Relaxed point defects in Cu2HgSiSe2S2 (C2)

Each is one defect in a periodic cell, named by the atoms that it adds and removes. Nearby atoms may have rearranged, and its site needn't be the most stable one. Unless it was free, the lattice is the bulk crystal's, which may come from another functional.

One Cu vacancy (Cu15Hg8S16Se16Si8), relaxed in r2SCAN:
63
Lattice="-5.1453 0 9.9773 2.5727 -11.2104 -4.9887 17.0453 -22.4208 -9.9805" pbc="T T T"
Si 18.324 -33.494 -12.473
Cu 14.801 -28.022 -11.371
Hg 17.045 -30.828 -9.989
Se 15.049 -29.22 -9.255
Se 15.048 -23.611 -9.242
Cu 13.355 -25.232 -8.584
Cu 13.355 -19.626 -8.598
S 11.556 -23.981 -7.951
S 11.575 -18.339 -7.949
Si 9.808 -19.512 -7.524
S 14.003 -26.765 -7.023
S 13.961 -21.164 -7.022
S 8.044 -18.354 -7.024
Cu 12.236 -28.058 -6.372
Cu 12.168 -22.434 -6.396
Se 10.499 -20.793 -5.729
Se 10.521 -15.2 -5.722
Hg 8.518 -16.806 -5.004
Hg 8.414 -11.141 -4.953
Se 12.509 -29.239 -4.258
Se 12.464 -23.614 -4.278
Se 6.538 -15.218 -4.263
Se 6.428 -9.621 -4.202
Cu 10.771 -25.231 -3.586
Cu 10.783 -19.637 -3.602
S 8.981 -23.941 -2.985
S 8.999 -18.363 -2.953
S 3.052 -10.001 -2.927
Si 13.178 -27.92 -2.496
Si 7.242 -19.529 -2.491
Si 7.227 -13.933 -2.468
S 5.486 -12.787 -2.107
S 11.444 -26.741 -2.006
S 11.438 -21.165 -2.045
S 5.475 -18.371 -2.036
Cu 9.647 -22.436 -1.398
Cu 3.717 -14.027 -1.403
Cu 3.675 -8.434 -1.404
Se 7.926 -20.835 -0.725
Se 7.968 -15.235 -0.716
Se 1.99 -12.407 -0.737
Se 1.99 -6.8 -0.728
Hg 5.914 -11.244 -0.151
Hg 5.945 -16.794 -0.008
Hg 0.1 -2.679 0.009
Se 3.945 -15.203 0.732
Se 3.978 -9.613 0.724
Cu 2.265 -11.223 1.387
Cu 2.261 -5.616 1.393
S 0.477 -9.941 2.025
S 0.468 -4.341 2.021
Si 4.665 -13.894 2.493
Si -1.273 -11.133 2.492
Si -1.284 -5.504 2.492
S 2.904 -12.746 2.969
Cu 1.066 -13.985 3.598
Cu 1.147 -8.456 3.654
Se -0.527 -12.3 4.291
Se -0.589 -6.814 4.253
Hg -2.571 -2.774 4.999
Hg -2.519 -8.488 5.063
Cu -0.327 -5.624 6.371
S -2.103 -4.34 7.03

One Hg vacancy (Cu16Hg7S16Se16Si8), relaxed in r2SCAN:
63
Lattice="-5.1453 0 9.9773 2.5727 -11.2104 -4.9887 17.0453 -22.4208 -9.9805" pbc="T T T"
Se 15.059 -29.213 -9.243
Se 15.058 -23.613 -9.247
Cu 13.372 -25.231 -8.584
Cu 13.48 -19.561 -8.6
S 11.599 -18.371 -7.954
S 11.569 -23.959 -7.948
Si 15.702 -33.489 -7.471
Si 9.82 -19.516 -7.49
S 14.007 -26.772 -7.032
S 14.009 -21.163 -7.033
S 8.048 -18.359 -7.047
Cu 12.224 -22.425 -6.376
Cu 12.222 -16.834 -6.378
Cu 12.271 -28.094 -6.289
Se 10.529 -20.792 -5.7
Se 10.509 -15.214 -5.723
Hg 8.523 -22.384 -4.99
Hg 8.523 -16.846 -4.99
Se 12.712 -29.338 -4.28
Se 12.486 -23.619 -4.262
Se 6.536 -15.214 -4.258
Se 6.511 -9.598 -4.26
Cu 10.778 -25.229 -3.606
Cu 4.75 -11.188 -3.593
Cu 10.824 -19.642 -3.518
S 2.98 -9.879 -3.073
S 8.994 -23.951 -2.951
S 8.998 -18.359 -2.934
Si 13.161 -27.965 -2.561
Si 7.225 -19.516 -2.491
Si 7.241 -13.913 -2.489
Si 1.344 -11.068 -2.51
S 11.427 -26.768 -2.045
S 5.446 -18.371 -2.027
S 5.479 -12.741 -2.041
S 11.492 -21.09 -1.919
Cu 3.649 -8.431 -1.474
Cu 9.723 -22.398 -1.398
Cu 3.695 -14.019 -1.386
Se 7.961 -20.808 -0.732
Se 7.96 -15.229 -0.728
Se 1.987 -12.409 -0.73
Se 1.987 -6.793 -0.737
Hg 5.95 -22.368 -0.002
Hg 5.95 -16.817 -0.002
Hg 0 -8.402 0
Hg 0 -2.804 0
Se 3.94 -15.229 0.725
Se 3.944 -9.581 0.708
Cu 2.249 -11.215 1.384
Cu 2.251 -5.624 1.386
S 0.463 -9.953 2.041
S 0.473 -4.347 2.042
Si 4.659 -13.913 2.486
Si -1.261 -5.544 2.558
S 2.904 -12.749 2.956
Cu 1.101 -14.02 3.593
Cu 0.993 -8.35 3.609
Se -0.585 -12.402 4.256
Se -0.812 -6.917 4.277
Hg -2.573 -2.803 4.989
Cu -0.371 -5.673 6.286
S -2.107 -4.352 7.029

One S vacancy (Cu12Hg6S11Se12Si6, charge +2), loosely relaxed in r2SCAN:
47
Lattice="3.3774 -8.4078 4.9871 3.3774 8.4078 4.9871 -5.1453 0 9.9773" pbc="T T T"
Cu 1.124 -2.868 3.591
Cu 1.446 3.278 4.091
Se -0.555 -1.171 4.208
Hg 3.347 0.043 5.004
Hg 3.407 5.552 5.073
Se 1.308 -4.019 5.737
Se 1.342 1.619 5.722
Cu -0.34 -0.059 6.345
S 3.855 -1.592 6.976
S 3.857 4.011 7.046
S -2.073 1.229 7.065
Si 2.089 -2.692 7.467
Si 2.076 2.892 7.504
S 0.332 -1.549 7.915
S 0.372 4.119 7.949
Cu 4.406 -0.02 8.483
Cu -1.385 2.808 8.525
Cu -1.431 -2.821 8.603
Se 2.748 -4.037 9.215
Se -3.172 -1.247 9.242
Se 2.763 1.566 9.238
Hg 0.681 0.04 9.961
Hg 0.786 -5.58 10.135
Hg 0.777 5.543 10.107
Se 4.707 -1.193 10.614
Se -1.214 -3.974 10.729
Se -1.253 1.723 10.701
Cu -2.246 -0.303 11.171
Cu 3.047 -2.867 11.301
Cu 3.008 2.711 11.305
S 1.304 -1.509 11.97
S 1.331 4.021 12.072
Si -0.466 -8.309 12.492
Si -0.434 -2.664 12.459
Si -0.454 2.91 12.512
Si 4.955 -0.241 12.594
S -2.15 4.179 12.859
S -2.22 -1.565 12.975
S 3.65 1.32 12.958
Cu 1.878 0.005 13.573
Se 0.326 -3.97 14.185
Se 0.217 1.622 14.28
Hg -1.915 -5.249 14.535
Se 2.218 -1.161 15.68
Cu 0.513 -2.787 16.254
Cu 0.536 2.762 16.419
S 1.12 1.196 17.964

One S vacancy (Cu12Hg6S11Se12Si6), loosely relaxed in r2SCAN:
47
Lattice="3.3774 -8.4078 4.9871 3.3774 8.4078 4.9871 -5.1453 0 9.9773" pbc="T T T"
Hg 0.446 1.719 1.562
Cu 1.158 -2.886 3.656
Cu 1.299 3.197 3.86
Se -0.527 -1.146 4.146
Hg 3.356 5.617 5.036
Se 1.634 -4.133 5.669
Se 1.349 1.646 5.665
Cu -0.365 -0.033 6.284
S 3.851 -1.518 7.014
S -2.117 1.251 7.007
S 3.835 4.058 7.027
Si 2.072 -2.71 7.355
Si 2.062 2.922 7.467
S 0.321 -1.542 7.853
S 0.311 4.096 7.933
Cu -1.465 -2.809 8.517
Cu 4.538 0.051 8.539
Cu -1.565 2.91 8.491
Se 2.704 -3.96 9.214
Se -3.192 -1.208 9.187
Se 2.775 1.628 9.222
Hg 0.791 -0.017 9.928
Hg 0.721 -5.602 9.999
Hg 0.796 5.675 9.966
Se 4.665 -1.197 10.64
Se -1.198 1.713 10.62
Se -1.24 -3.95 10.661
Cu -2.508 -0.13 11.176
Cu 2.99 -2.843 11.341
Cu 3.171 2.849 11.31
S 1.308 4.06 11.944
S 1.231 -1.533 12.008
Si 5.339 0.085 12.402
Si -0.464 2.947 12.439
Si -0.564 -8.234 12.454
Si -0.498 -2.75 12.498
S -2.19 4.194 12.799
S -2.251 -1.527 12.9
S 3.639 1.271 12.899
Cu 1.825 0.028 13.558
Se -0.003 -4.108 14.21
Se 0.189 1.685 14.242
Hg -1.771 0.002 14.956
Se 2.169 -1.149 15.644
Cu 0.439 -2.779 16.142
Cu 0.528 2.787 16.436
S 1.198 1.357 18.058

One S vacancy (Cu12Hg6S11Se12Si6, charge -2), loosely relaxed in r2SCAN:
47
Lattice="3.3774 -8.4078 4.9871 3.3774 8.4078 4.9871 -5.1453 0 9.9773" pbc="T T T"
Si -0.938 -0.077 2.261
Cu 1.21 -2.87 3.614
Cu 1.291 3.193 3.813
Se -0.547 -1.298 4.22
Se 1.386 1.621 5.619
Se 1.491 -4.028 5.708
Hg 3.86 -5.712 6.277
Cu -0.361 -0.034 6.277
S 3.801 -1.517 6.972
S -2.132 1.255 6.982
S 3.868 4.015 7.014
Si 2.036 -2.679 7.424
Si 2.099 2.873 7.449
S 0.301 -1.496 7.909
S 0.323 3.975 7.955
Cu -1.48 -2.786 8.609
Cu 4.538 -0.043 8.572
Cu -1.501 2.733 8.629
Se 2.797 1.586 9.212
Se 2.7 -3.938 9.26
Se -3.143 -1.034 9.327
Hg 0.731 -5.725 9.806
Hg 0.674 0.111 9.963
Hg 0.827 5.619 10.004
Se 4.652 -1.337 10.639
Se -1.17 -4.017 10.658
Se -1.343 1.605 10.796
Cu -3.971 0.222 11.313
Cu 2.982 -2.888 11.45
Cu 3.167 2.764 11.351
S 1.253 -1.499 11.969
S 1.352 4.023 12.012
Si -0.548 -8.261 12.466
Si -0.459 -2.709 12.452
Si -0.434 2.913 12.461
S -2.244 -1.554 12.79
S 3.951 1.143 12.763
S -2.065 4.238 12.907
Cu 2.094 -0.01 13.512
Se 0.139 -4.041 14.15
Se 0.289 1.597 14.217
Hg -1.771 -0.043 14.802
Hg -1.717 5.675 15.035
Se 2.173 -1.179 15.672
Cu 0.396 -2.835 16.217
Cu 0.54 2.725 16.388
S 1.175 1.302 18.023

One S vacancy (Cu12Hg6S11Se12Si6, charge -1, atomic moments summing to 0.7 μB), loosely relaxed in r2SCAN:
47
Lattice="3.3774 -8.4078 4.9871 3.3774 8.4078 4.9871 -5.1453 0 9.9773" pbc="T T T"
Hg 0.605 1.772 1.626
Cu 1.145 -2.878 3.652
Cu 1.318 3.194 3.842
Se -0.564 -1.177 4.159
Hg 3.334 0.001 4.968
Hg 3.345 5.699 5.064
Se 1.615 -4.133 5.667
Se 1.338 1.656 5.668
Cu -0.38 -0.038 6.279
S 3.826 -1.532 6.995
S -2.135 1.262 6.985
S 3.829 4.066 7.008
Si 2.059 -2.73 7.36
Si 2.06 2.933 7.464
S 0.321 -1.541 7.856
S 0.3 4.078 7.934
Cu -1.465 -2.803 8.541
Cu 4.543 0.009 8.525
Cu -1.596 2.905 8.492
Se 2.705 -3.974 9.218
Se -3.173 -1.182 9.188
Se 2.809 1.634 9.199
Hg 0.7 -5.636 9.915
Hg 0.828 -0.001 9.91
Hg 0.812 5.675 9.981
Se 4.627 -1.206 10.643
Se -1.13 1.723 10.616
Se -1.232 -3.96 10.664
Cu -2.496 -0.094 11.177
Cu 3.161 2.834 11.313
Cu 2.976 -2.852 11.35
S 1.216 -1.535 11.987
S 1.325 4.061 11.969
Si -0.568 -8.233 12.448
Si 5.387 0.139 12.376
Si -0.498 -2.74 12.49
Si -0.447 2.955 12.453
S -2.261 -1.524 12.879
S 3.583 1.228 12.887
S -2.131 4.232 12.851
Cu 1.805 -0.022 13.577
Se -0.022 -4.091 14.204
Se 0.178 1.666 14.249
Se 2.156 -1.171 15.67
Cu 0.424 -2.814 16.174
Cu 0.524 2.785 16.431
S 1.187 1.345 18.048

One S vacancy (Cu12Hg6S11Se12Si6, charge +1, atomic moments summing to 0.7 μB), loosely relaxed in r2SCAN:
47
Lattice="3.3774 -8.4078 4.9871 3.3774 8.4078 4.9871 -5.1453 0 9.9773" pbc="T T T"
Cu 1.095 -2.882 3.588
Cu 1.371 3.341 4.131
Se -0.567 -1.185 4.18
Hg 3.312 0.031 4.976
Hg 3.33 5.532 5.111
Se 1.313 1.606 5.703
Se 1.35 -4.03 5.752
Cu -0.398 -0.094 6.314
S 3.849 -1.576 6.97
S 3.859 3.967 7.048
S -2.086 1.232 7.066
Si 2.107 -2.7 7.497
Si 2.047 2.884 7.483
S 0.329 -1.565 7.893
S 0.387 4.145 7.948
Cu 4.393 0.029 8.443
Cu -1.388 2.845 8.487
Cu -1.431 -2.825 8.618
Se -3.183 -1.271 9.241
Se 2.722 1.557 9.223
Se 2.732 -3.896 9.355
Hg 0.637 0.018 9.93
Hg 0.799 -5.643 10.033
Hg 0.996 5.568 10.204
Se 4.937 -0.996 10.566
Se -1.202 -4.01 10.716
Se -1.277 1.74 10.677
Cu -2.243 -0.303 11.152
Cu 3.01 2.729 11.263
Cu 3.274 -2.56 11.429
S 1.228 -1.474 11.964
S 1.317 3.98 12.112
Si -0.469 -2.677 12.439
Si -0.463 -8.327 12.495
Si -0.481 2.881 12.517
Si 4.373 -0.679 12.776
S -2.254 -1.584 12.949
S 3.789 1.4 12.892
S -2.176 4.148 12.874
Cu 2.103 -0.022 13.575
Se 0.321 -3.952 14.181
Se 0.229 1.536 14.234
Hg -1.89 -5.302 14.558
Se 2.237 -1.201 15.707
Cu 0.501 -2.795 16.274
Cu 0.51 2.723 16.326
S 1.13 1.22 17.921

One S vacancy (Cu12Hg6S11Se12Si6, charge +2), relaxed in HSE06:
47
Lattice="3.3774 -8.4078 4.9871 3.3774 8.4078 4.9871 -5.1453 0 9.9773" pbc="T T T"
Cu 1.125 -2.868 3.593
Cu 1.414 3.23 4.05
Se -0.581 -1.197 4.207
Hg 3.357 0.059 5.002
Hg 3.431 5.553 5.066
Se 1.338 -4.03 5.746
Se 1.359 1.604 5.743
Cu -0.347 -0.061 6.356
S 3.83 -1.581 6.966
S -2.098 1.235 7.049
S 3.843 4.012 7.025
Si 2.088 -2.697 7.47
Si 2.074 2.899 7.496
S 0.352 -1.552 7.935
S 0.393 4.128 7.96
Cu 4.407 -0.001 8.478
Cu -1.387 2.819 8.522
Cu -1.436 -2.823 8.599
Se 2.723 -4.044 9.205
Se -3.182 -1.24 9.24
Se 2.739 1.571 9.215
Hg 0.701 0.051 9.956
Hg 0.756 5.544 10.094
Hg 0.782 -5.55 10.152
Se 4.748 -1.206 10.627
Se -1.208 -3.971 10.743
Se -1.214 1.722 10.707
Cu -2.291 -0.27 11.202
Cu 3.035 -2.863 11.297
Cu 3.014 2.705 11.302
S 1.271 -1.508 11.946
S 1.31 4.023 12.041
Si -0.464 -8.313 12.496
Si -0.441 -2.667 12.459
Si -0.452 2.907 12.51
Si 4.916 -0.293 12.617
S -2.13 4.173 12.883
S -2.2 -1.563 13
S 3.699 1.321 12.981
Cu 1.889 0.005 13.557
Se 0.312 -3.956 14.179
Se 0.211 1.61 14.255
Hg -1.883 -5.252 14.55
Se 2.241 -1.15 15.687
Cu 0.518 -2.772 16.272
Cu 0.533 2.75 16.4
S 1.149 1.21 17.984

One S vacancy (Cu12Hg6S11Se12Si6), relaxed in HSE06:
47
Lattice="3.3774 -8.4078 4.9871 3.3774 8.4078 4.9871 -5.1453 0 9.9773" pbc="T T T"
Cu 1.158 -2.888 3.607
Cu 1.345 3.198 3.955
Se -0.495 -1.091 4.083
Hg 3.338 5.654 5.023
Se 1.576 -4.082 5.688
Se 1.392 1.616 5.726
Hg 3.215 -6.401 5.999
Cu -0.348 -0.052 6.287
S 3.838 -1.541 6.996
S -2.12 1.24 7
S 3.818 4.051 6.991
Si 2.086 -2.702 7.414
Si 2.072 2.924 7.488
S 0.356 -1.535 7.902
S 0.347 4.093 7.97
Cu 4.531 0.028 8.542
Cu -1.554 2.901 8.502
Cu -1.431 -2.829 8.562
Se 2.689 -4.009 9.203
Se -3.184 -1.228 9.199
Se 2.765 1.606 9.213
Hg 0.849 5.741 9.923
Hg 0.7 -5.642 9.978
Hg 0.773 0.012 9.963
Se -1.2 -3.979 10.709
Se 4.684 -1.205 10.673
Se -1.176 1.715 10.671
Cu -2.419 -0.19 11.191
Cu 3.001 -2.854 11.339
Cu 3.122 2.851 11.307
S 1.278 4.095 11.932
S 1.219 -1.563 11.991
Si 5.406 0.179 12.341
Si -0.521 -8.263 12.481
Si -0.48 -2.768 12.525
Si -0.447 2.95 12.463
S 3.647 1.257 12.911
S -2.156 4.179 12.851
S -2.21 -1.548 12.952
Cu 1.85 -0.023 13.553
Se -0.012 -4.138 14.229
Se 0.209 1.662 14.232
Hg -1.746 0.023 14.962
Se 2.218 -1.166 15.691
Cu 0.456 -2.802 16.164
Cu 0.541 2.775 16.466
S 1.225 1.327 18.09

One S vacancy (Cu12Hg6S11Se12Si6, charge -1, atomic moments summing to 0.6 μB), relaxed in HSE06:
47
Lattice="3.3774 -8.4078 4.9871 3.3774 8.4078 4.9871 -5.1453 0 9.9773" pbc="T T T"
Hg 0.53 1.798 1.566
Cu 1.146 -2.891 3.673
Cu 1.324 3.179 3.839
Se -0.599 -1.192 4.147
Hg 3.342 0.004 4.965
Hg 3.357 5.713 5.058
Se 1.652 -4.138 5.693
Se 1.362 1.643 5.684
Cu -0.377 -0.038 6.279
S 3.802 -1.532 6.98
S -2.151 1.262 6.965
S 3.81 4.072 6.988
Si 2.055 -2.728 7.371
Si 2.063 2.93 7.457
S 0.345 -1.524 7.884
S 0.331 4.081 7.951
Cu -1.456 -2.798 8.549
Cu 4.542 0.013 8.522
Cu -1.591 2.907 8.488
Se 2.689 -3.995 9.194
Se -3.182 -1.176 9.186
Se 2.792 1.636 9.183
Hg 0.694 -5.619 9.924
Hg 0.831 0.019 9.909
Hg 0.803 5.676 9.981
Se -1.114 1.726 10.636
Se -1.221 -3.964 10.685
Se 4.65 -1.214 10.664
Cu -2.501 -0.083 11.2
Cu 2.973 -2.862 11.343
Cu 3.168 2.852 11.308
S 1.201 -1.524 11.95
S 1.304 4.067 11.959
Si -0.56 -8.241 12.446
Si 5.383 0.13 12.385
Si -0.492 -2.731 12.487
Si -0.447 2.95 12.457
S -2.246 -1.528 12.905
S 3.61 1.238 12.901
S -2.108 4.229 12.865
Cu 1.81 -0.023 13.57
Se -0.036 -4.096 14.179
Se 0.161 1.657 14.235
Se 2.173 -1.179 15.683
Cu 0.413 -2.824 16.165
Cu 0.526 2.772 16.445
S 1.214 1.332 18.07

One S vacancy (Cu12Hg6S11Se12Si6, charge -2), relaxed in HSE06:
47
Lattice="3.3774 -8.4078 4.9871 3.3774 8.4078 4.9871 -5.1453 0 9.9773" pbc="T T T"
Si -0.966 -0.074 2.299
Cu 1.211 -2.868 3.616
Cu 1.295 3.164 3.789
Se -0.59 -1.324 4.222
Se 1.418 1.614 5.637
Se 1.503 -4.019 5.73
Hg 3.848 -5.685 6.23
Cu -0.353 -0.03 6.274
S 3.783 -1.513 6.962
S -2.148 1.252 6.96
S 3.849 4.021 6.989
Si 2.033 -2.67 7.427
Si 2.1 2.878 7.445
S 0.318 -1.482 7.94
S 0.343 3.981 7.968
Cu -1.481 -2.786 8.618
Cu 4.555 -0.047 8.581
Cu -1.513 2.741 8.619
Se 2.692 -3.951 9.222
Se 2.785 1.581 9.189
Se -3.15 -1.037 9.311
Hg 0.747 -5.708 9.821
Hg 0.688 0.121 9.965
Hg 0.809 5.609 10.02
Se -1.146 -4.021 10.681
Se 4.672 -1.347 10.674
Se -1.321 1.597 10.802
Cu -3.991 0.205 11.328
Cu 3.176 2.761 11.345
Cu 2.969 -2.895 11.435
S 1.237 -1.487 11.94
S 1.337 4.017 12.002
Si -0.457 -2.694 12.446
Si -0.54 -8.268 12.465
Si -0.43 2.904 12.455
S -2.233 -1.536 12.792
S 3.961 1.145 12.797
S -2.038 4.23 12.918
Cu 2.083 -0.009 13.521
Se 0.129 -4.025 14.13
Se 0.263 1.593 14.203
Hg -1.761 -0.046 14.807
Hg -1.721 5.695 15.021
Se 2.191 -1.193 15.695
Cu 0.397 -2.834 16.214
Cu 0.545 2.724 16.394
S 1.204 1.298 18.04

One S vacancy (Cu12Hg6S11Se12Si6, charge +1, atomic moments summing to 0.7 μB), relaxed in HSE06:
47
Lattice="3.3774 -8.4078 4.9871 3.3774 8.4078 4.9871 -5.1453 0 9.9773" pbc="T T T"
Cu 1.075 -2.892 3.593
Cu 1.342 3.292 4.081
Se -0.598 -1.21 4.186
Hg 3.318 0.04 4.969
Hg 3.349 5.541 5.103
Se 1.333 1.592 5.719
Se 1.374 -4.043 5.769
Cu -0.403 -0.087 6.318
S 3.825 -1.577 6.945
S 3.849 3.963 7.017
S -2.106 1.247 7.051
Si 2.105 -2.702 7.503
Si 2.048 2.891 7.472
S 0.344 -1.561 7.909
S 0.413 4.149 7.97
Cu 4.377 0.027 8.439
Cu -1.385 2.857 8.492
Cu -1.432 -2.828 8.624
Se -3.199 -1.267 9.225
Se 2.696 1.564 9.198
Se 2.714 -3.903 9.343
Hg 0.655 0.035 9.928
Hg 0.794 -5.619 10.044
Hg 0.98 5.573 10.202
Se 4.966 -1.004 10.583
Se -1.186 -4.012 10.738
Se -1.247 1.731 10.691
Cu -2.304 -0.281 11.176
Cu 3.005 2.713 11.265
Cu 3.275 -2.558 11.435
S 1.211 -1.476 11.938
S 1.296 3.98 12.095
Si -0.47 -2.675 12.441
Si -0.46 -8.325 12.487
Si -0.48 2.873 12.521
Si 4.402 -0.664 12.771
S 3.823 1.396 12.916
S -2.15 4.145 12.902
S -2.248 -1.593 12.97
Cu 2.1 -0.014 13.557
Se 0.302 -3.939 14.174
Se 0.215 1.529 14.219
Hg -1.871 -5.295 14.559
Se 2.268 -1.19 15.703
Cu 0.518 -2.782 16.289
Cu 0.522 2.709 16.324
S 1.151 1.215 17.953

S in place of one Cu atom (Cu11Hg6S13Se12Si6, charge +1), loosely relaxed in r2SCAN:
48
Lattice="3.3774 -8.4078 4.9871 3.3774 8.4078 4.9871 -5.1453 0 9.9773" pbc="T T T"
S 0.225 1.479 1.998
Cu 1.174 -2.939 3.634
Cu 1.142 2.795 3.62
Se -0.505 -1.175 4.222
Hg 3.309 5.586 4.969
Se 1.411 1.602 5.719
Se 1.341 -4.013 5.789
Cu -0.288 -0.059 6.35
S 3.89 -1.542 6.985
S -2.057 1.252 6.988
S 3.893 4.067 6.985
Si 2.148 -2.671 7.489
Si 2.152 2.915 7.47
S 0.405 4.07 7.923
S 0.416 -1.497 7.964
Cu -1.335 -2.8 8.639
Cu 4.466 -0.022 8.564
Cu -1.302 2.711 8.571
Se 2.847 -3.986 9.249
Se -3.131 -1.223 9.196
Se 2.878 1.667 9.261
Hg 0.864 5.665 9.928
Hg 0.823 -5.578 9.959
Hg 0.837 0.106 10.001
Se -1.147 -3.984 10.736
Se 4.738 -1.172 10.678
Se -1.123 1.664 10.716
Cu 3.105 -2.841 11.354
Cu 2.99 2.795 11.427
S -3.705 -0.099 11.533
S 1.343 -1.541 11.991
S 1.297 4.174 12.035
Si -0.442 -8.278 12.431
Si -0.423 2.943 12.439
Si -0.349 -2.726 12.498
Si 5.361 0.085 12.488
S -2.216 4.046 12.91
S 3.639 1.243 12.967
S -2.1 -1.723 13.115
Cu 1.88 -0.049 13.599
Se 0.425 -4.035 14.223
Se 0.283 1.668 14.224
Hg -1.844 -5.274 14.591
Hg -1.714 0.08 14.902
Se 2.206 -1.203 15.701
Cu 0.514 -2.852 16.336
Cu 0.548 2.786 16.356
S 1.147 1.229 17.912

S in place of one Cu atom (Cu11Hg6S13Se12Si6, charge -1), loosely relaxed in r2SCAN:
48
Lattice="3.3774 -8.4078 4.9871 3.3774 8.4078 4.9871 -5.1453 0 9.9773" pbc="T T T"
S 0.339 1.235 2.189
Cu 1.125 -2.858 3.657
Cu 1.05 2.846 3.65
Se -0.663 -1.244 4.235
Hg 3.312 -0.011 4.898
Hg 3.416 -5.764 5.09
Se 1.338 -4.15 5.682
Se 1.365 1.611 5.703
Cu -0.34 -0.036 6.295
S -2.156 1.232 6.889
S 3.783 -1.608 6.97
S 3.877 4.126 6.988
Si 2.052 -2.8 7.378
Si 2.147 2.947 7.421
S 0.247 -1.691 7.734
S 0.416 4.178 7.786
Cu -1.279 2.75 8.31
Cu 4.407 -0.019 8.476
Cu -1.644 -2.791 8.627
Se 2.772 1.62 9.133
Se 2.693 -3.976 9.238
Se -3.011 -0.944 9.373
Hg 0.684 -5.595 9.887
Hg 0.621 -0.826 10.033
Hg 0.753 5.531 10.016
Se -0.067 1.62 10.064
Se 4.7 -1.071 10.674
Se -1.2 -3.983 10.782
Cu 3.066 -2.71 11.239
Cu 2.877 2.739 11.317
S -1.802 1.725 11.482
S 1.094 4.036 12.128
S 1.281 -1.69 12.27
Si -0.476 -8.329 12.499
Si 5.333 0.144 12.518
Si -0.484 -2.864 12.674
Si -0.723 2.996 12.757
S 3.525 1.238 12.923
S -2.196 -1.675 12.995
S -2.336 4.296 13.265
Cu 1.813 -0.031 13.723
Se 0.33 -4.23 14.335
Se 0.185 1.653 14.39
Hg -1.608 5.959 15.163
Se 2.136 -1.256 15.772
Cu 0.44 -2.92 16.408
Cu 0.511 2.803 16.455
S 1.131 1.22 17.941

S in place of one Cu atom (Cu11Hg6S13Se12Si6, atomic moments summing to 0.8 μB), loosely relaxed in r2SCAN:
48
Lattice="3.3774 -8.4078 4.9871 3.3774 8.4078 4.9871 -5.1453 0 9.9773" pbc="T T T"
S 1.028 0.194 1.792
Si -1.096 0.064 2.419
Cu 1.162 -2.875 3.623
Cu 1.191 3.056 3.84
Se -0.539 -1.221 4.279
Se 1.45 1.584 5.714
Se 1.323 -3.989 5.767
Cu -0.285 -0.03 6.358
S 3.874 -1.547 6.945
S -2.061 1.272 6.97
S 3.903 4.065 6.985
S 3.484 -6.405 7.144
Si 2.13 -2.659 7.476
Si -3.768 0.068 7.453
Si 2.172 2.9 7.466
S 0.387 -1.513 7.949
S 0.401 4.017 7.952
Cu -1.354 -2.878 8.57
Cu 4.499 -0.08 8.562
Cu -1.319 2.659 8.628
Se -2.972 -1.198 9.174
Se 2.868 1.598 9.231
Se 2.75 -3.885 9.322
Hg 0.792 -5.7 9.791
Hg 0.756 0.124 9.972
Hg 0.849 5.63 9.997
Se -1.108 -4.062 10.694
Se 4.759 -1.233 10.681
Se -1.252 1.577 10.787
Cu 3.074 2.684 11.413
Cu 3.094 -2.807 11.458
S 1.302 -1.529 11.973
S 1.331 4.03 11.994
Si -0.436 2.892 12.449
Si -0.367 -2.762 12.455
S -2.132 -1.715 12.92
S 3.721 1.094 12.884
S -2.137 4.114 12.946
Cu 1.902 -0.049 13.584
Se 0.407 -4.034 14.204
Se 0.271 1.623 14.237
Hg -1.829 -5.325 14.6
Hg -1.756 -0.026 14.767
Hg -1.655 5.748 14.927
Se 2.199 -1.21 15.681
Cu 0.511 -2.857 16.332
Cu 0.552 2.758 16.375
S 1.182 1.183 17.917

S in place of one Cu atom (Cu11Hg6S13Se12Si6, charge +1), relaxed in HSE06:
48
Lattice="3.3774 -8.4078 4.9871 3.3774 8.4078 4.9871 -5.1453 0 9.9773" pbc="T T T"
S 0.216 1.336 1.772
Cu 1.129 2.683 3.481
Cu 1.175 -2.873 3.619
Se -0.525 -1.159 4.197
Hg 3.088 5.4 4.971
Se 1.42 1.609 5.706
Se 1.339 -3.98 5.79
Cu -0.285 -0.038 6.366
S 3.859 -1.523 6.984
S -2.068 1.284 7.012
S 3.862 4.077 6.992
Si 2.132 -2.656 7.491
Si 2.144 2.899 7.47
S 0.411 -1.49 8.004
S 0.431 4.065 7.952
Cu 4.485 0.012 8.548
Cu -1.277 2.7 8.628
Cu -1.358 -2.761 8.738
Se 2.846 -4.05 9.171
Se -3.414 -1.182 9.245
Se 2.861 1.67 9.245
Hg 0.9 5.626 9.95
Hg 0.826 -5.54 9.982
Hg 0.89 0.075 10.031
Se 4.711 -1.197 10.659
Se -1.106 -3.964 10.794
Se -1.062 1.62 10.77
Cu 3.102 -2.912 11.314
S -3.633 -0.208 11.364
Cu 2.99 2.807 11.421
S 1.379 -1.55 11.999
S 1.288 4.215 12.08
Si -0.48 -8.17 12.422
Si -0.311 -2.701 12.539
Si 5.345 0.045 12.452
Si -0.383 2.93 12.454
S -2.21 3.992 12.877
S 3.697 1.261 12.979
S -2.036 -1.699 13.149
Cu 1.926 -0.058 13.635
Se 0.462 -4.019 14.231
Se 0.304 1.669 14.232
Hg -1.817 -5.13 14.602
Hg -1.704 0.103 14.904
Se 2.269 -1.206 15.774
Cu 0.533 2.827 16.341
Cu 0.505 -2.814 16.354
S 1.156 1.323 17.947
